Relaxed structures: Fm-3m RbF(100) on Fddd SrN6(011)

6 cells of RbF(100) on 2 of SrN6(011), with [011] along [01-1]; the film is strained by +3.7% and +3.0% in the plane and −1.1% along its normal. The learned potential PET-MAD placed the film on the substrate, for up to three pairs of terminations. DFT then relaxed up to 6 Å on each side of the interface, with the rest of the substrate held and the rest of the film rigid, and the same atoms of each slab alone.

The interface (42 F, 120 N, 42 Rb and 20 Sr atoms), relaxed in r2SCAN+rVV10:
224
Lattice="0 8.1949 0 -12.2098 0 0 0 0 51.84" pbc="T T F"
N -11.638 3.419 6.692
N -5.533 3.419 6.692
N -11.258 7.518 6.705
N -5.153 7.518 6.705
N -10.655 2.915 7.043
N -4.55 2.915 7.043
N -6.134 7.008 7.053
N -0.029 7.008 7.053
N -9.641 2.421 7.411
N -3.536 2.421 7.411
N -7.146 6.509 7.416
N -1.042 6.509 7.416
Sr -7.616 3.967 8.182
Sr -1.511 3.967 8.182
Sr -9.175 8.065 8.18
Sr -3.07 8.065 8.18
N -7.017 1.387 8.67
N -0.912 1.387 8.67
N -9.778 5.483 8.665
N -3.673 5.483 8.665
N -6.107 0.883 9.2
N -0.002 0.883 9.2
N -10.684 4.977 9.199
N -4.579 4.977 9.199
N -11.301 0.357 9.715
N -5.196 0.357 9.715
N -11.592 4.448 9.717
N -5.487 4.448 9.717
N -8.268 3.553 10.73
N -2.163 3.553 10.73
N -8.523 7.644 10.726
N -2.418 7.644 10.726
N -9.157 3.008 11.258
N -3.052 3.008 11.258
N -7.633 7.102 11.257
N -1.528 7.102 11.257
N -10.046 2.49 11.815
N -3.941 2.49 11.815
N -6.742 6.588 11.815
N -0.638 6.588 11.815
Sr -6.105 4.051 12.28
Sr 0 4.051 12.28
Sr -10.684 8.148 12.28
Sr -4.579 8.148 12.28
N -6.742 1.514 12.746
N -0.638 1.514 12.746
N -10.046 5.611 12.746
N -3.941 5.611 12.746
N -7.631 0.981 13.304
N -1.526 0.981 13.304
N -9.157 5.079 13.304
N -3.053 5.079 13.304
N -8.52 0.425 13.839
N -2.415 0.425 13.839
N -8.269 4.522 13.839
N -2.164 4.522 13.839
N -11.572 3.595 14.819
N -5.467 3.595 14.819
N -11.321 7.692 14.819
N -5.216 7.692 14.819
N -10.684 3.038 15.354
N -4.579 3.038 15.354
N -6.105 7.136 15.354
N 0 7.136 15.354
N -9.795 2.506 15.912
N -3.69 2.506 15.912
N -6.994 6.604 15.912
N -0.889 6.604 15.912
Sr -7.631 4.066 16.378
Sr -1.526 4.066 16.378
Sr -9.157 8.164 16.378
Sr -3.053 8.164 16.378
N -6.994 1.529 16.843
N -0.889 1.529 16.843
N -9.795 5.627 16.843
N -3.69 5.627 16.843
N -6.105 0.997 17.402
N 0 0.997 17.402
N -10.684 5.094 17.402
N -4.579 5.094 17.402
N -11.321 0.44 17.936
N -5.216 0.44 17.936
N -11.572 4.538 17.936
N -5.467 4.538 17.936
N -8.269 3.611 18.917
N -2.164 3.611 18.917
N -8.52 7.708 18.917
N -2.415 7.708 18.917
N -9.157 3.054 19.451
N -3.053 3.054 19.451
N -7.631 7.151 19.451
N -1.526 7.151 19.451
N -10.046 2.522 20.01
N -3.941 2.522 20.01
N -6.742 6.619 20.01
N -0.638 6.619 20.01
Sr -6.105 4.082 20.475
Sr 0 4.082 20.475
Sr -10.684 8.179 20.475
Sr -4.579 8.179 20.475
N -6.762 1.537 20.879
N -10.006 5.639 20.885
N -0.622 1.554 21.006
N -3.971 5.646 20.955
N -7.636 1.024 21.461
N -9.136 5.132 21.48
N -3.069 5.127 21.489
N -1.53 1.042 21.556
N -8.515 0.484 22.019
N -2.168 4.582 22
N -2.43 0.517 22.087
N -8.262 4.6 22.054
N -5.525 3.497 23.025
N -11.553 3.769 23.01
N -11.298 7.631 22.991
N -5.21 7.798 23.08
N -10.681 3.197 23.544
N -0.033 7.196 23.535
N -4.592 3.047 23.576
N -6.1 7.254 23.606
N -9.808 2.644 24.096
N -3.666 2.619 24.147
N -0.967 6.772 24.094
N -6.995 6.725 24.161
Sr -9.185 0.026 24.485
Sr -1.544 4.203 24.49
Sr -7.626 4.167 24.578
Sr -3.019 0.129 24.953
N -0.903 1.798 25.238
N -3.585 5.711 25.242
N -7.38 1.669 25.527
N -9.597 5.725 25.499
N -12.169 1.165 25.571
N -4.534 5.117 25.613
N -10.67 5.27 25.731
N -6.349 1.144 25.795
N -11.263 0.525 25.916
N -5.461 4.522 25.994
N -11.71 4.817 25.964
N -5.35 0.626 26.065
F -2.593 0.069 27.263
Rb -0.635 2.503 28.425
Rb -5.043 2.638 28.416
F -2.79 4.398 28.444
Rb -0.671 6.501 28.37
Rb -4.997 6.581 28.357
Rb -8.986 2.407 28.527
F -6.97 0.409 28.633
F -7.053 4.53 28.616
Rb -8.991 6.566 28.589
F -10.886 4.471 28.715
F -10.988 0.399 28.775
F -4.835 2.435 31.218
F -0.873 2.425 31.238
Rb -2.838 4.513 31.2
F -4.83 6.599 31.19
F -0.877 6.588 31.236
Rb -6.926 0.417 31.297
Rb -2.84 0.412 31.303
F -8.938 2.468 31.312
Rb -10.993 4.507 31.336
Rb -6.929 4.517 31.296
F -8.942 6.546 31.337
Rb -10.986 0.406 31.362
F -10.987 0.412 34.053
F -6.917 0.412 34.053
F -2.847 0.412 34.053
Rb -8.952 2.461 34.053
Rb -4.882 2.461 34.053
Rb -0.812 2.461 34.053
F -10.987 4.51 34.053
F -6.917 4.51 34.053
F -2.847 4.51 34.053
Rb -8.952 6.558 34.053
Rb -4.882 6.558 34.053
Rb -0.812 6.558 34.053
Rb -10.987 0.412 36.816
Rb -6.917 0.412 36.816
Rb -2.847 0.412 36.816
F -8.952 2.461 36.816
F -4.882 2.461 36.816
F -0.812 2.461 36.816
Rb -10.987 4.51 36.816
Rb -6.917 4.51 36.816
Rb -2.847 4.51 36.816
F -8.952 6.558 36.816
F -4.882 6.558 36.816
F -0.812 6.558 36.816
F -10.987 0.412 39.58
F -6.917 0.412 39.58
F -2.847 0.412 39.58
Rb -8.952 2.461 39.58
Rb -4.882 2.461 39.58
Rb -0.812 2.461 39.58
F -10.987 4.51 39.58
F -6.917 4.51 39.58
F -2.847 4.51 39.58
Rb -8.952 6.558 39.58
Rb -4.882 6.558 39.58
Rb -0.812 6.558 39.58
Rb -10.977 0.421 42.344
Rb -6.907 0.421 42.344
Rb -2.837 0.421 42.344
Rb -10.977 4.518 42.344
Rb -6.907 4.518 42.344
Rb -2.837 4.518 42.344
F -8.956 2.463 42.373
F -4.886 2.463 42.373
F -0.816 2.463 42.373
F -8.956 6.56 42.373
F -4.886 6.56 42.373
F -0.816 6.56 42.373
F -10.987 0.411 45.065
F -6.917 0.411 45.065
F -2.848 0.411 45.065
Rb -8.952 2.461 45.112
Rb -4.882 2.461 45.112
Rb -0.812 2.461 45.112
F -10.987 4.508 45.065
F -6.917 4.508 45.065
F -2.848 4.508 45.065
Rb -8.952 6.559 45.112
Rb -4.882 6.559 45.112
Rb -0.812 6.559 45.112

The strained slab of Fm-3m RbF(100) alone (42 F and 42 Rb atoms), relaxed in r2SCAN+rVV10:
84
Lattice="0 8.1949 0 -12.2098 0 0 0 0 30.24" pbc="T T F"
Rb -8.938 2.453 6.823
Rb -4.868 2.453 6.823
Rb -0.798 2.453 6.823
Rb -8.938 6.551 6.823
Rb -4.868 6.551 6.823
Rb -0.798 6.551 6.823
F -10.973 0.405 6.872
F -6.903 0.405 6.872
F -2.833 0.405 6.872
F -10.973 4.503 6.872
F -6.903 4.503 6.872
F -2.833 4.503 6.872
Rb -10.972 0.404 9.597
Rb -6.902 0.404 9.597
Rb -2.832 0.404 9.597
F -8.938 2.455 9.567
F -4.868 2.455 9.567
F -0.798 2.455 9.567
Rb -10.972 4.502 9.597
Rb -6.902 4.502 9.597
Rb -2.832 4.502 9.597
F -8.938 6.553 9.567
F -4.868 6.553 9.567
F -0.798 6.553 9.567
F -10.972 0.404 12.358
F -6.902 0.404 12.358
F -2.832 0.404 12.358
Rb -8.937 2.452 12.358
Rb -4.867 2.452 12.358
Rb -0.797 2.452 12.358
F -10.972 4.501 12.358
F -6.902 4.501 12.358
F -2.832 4.501 12.358
Rb -8.937 6.55 12.358
Rb -4.867 6.55 12.358
Rb -0.797 6.55 12.358
Rb -10.972 0.404 15.122
Rb -6.902 0.404 15.122
Rb -2.832 0.404 15.122
F -8.937 2.452 15.122
F -4.867 2.452 15.122
F -0.797 2.452 15.122
Rb -10.972 4.501 15.122
Rb -6.902 4.501 15.122
Rb -2.832 4.501 15.122
F -8.937 6.55 15.122
F -4.867 6.55 15.122
F -0.797 6.55 15.122
F -10.972 0.404 17.885
F -6.902 0.404 17.885
F -2.832 0.404 17.885
Rb -8.937 2.452 17.885
Rb -4.867 2.452 17.885
Rb -0.797 2.452 17.885
F -10.972 4.501 17.885
F -6.902 4.501 17.885
F -2.832 4.501 17.885
Rb -8.937 6.55 17.885
Rb -4.867 6.55 17.885
Rb -0.797 6.55 17.885
Rb -10.961 0.412 20.649
Rb -6.891 0.412 20.649
Rb -2.821 0.412 20.649
Rb -10.961 4.51 20.649
Rb -6.891 4.51 20.649
Rb -2.821 4.51 20.649
F -8.941 2.454 20.679
F -4.871 2.454 20.679
F -0.801 2.454 20.679
F -8.941 6.552 20.679
F -4.871 6.552 20.679
F -0.801 6.552 20.679
F -10.972 0.402 23.37
F -6.902 0.402 23.37
F -2.832 0.402 23.37
Rb -8.937 2.453 23.417
Rb -4.867 2.453 23.417
Rb -0.797 2.453 23.417
F -10.972 4.5 23.37
F -6.902 4.5 23.37
F -2.832 4.5 23.37
Rb -8.937 6.55 23.417
Rb -4.867 6.55 23.417
Rb -0.797 6.55 23.417
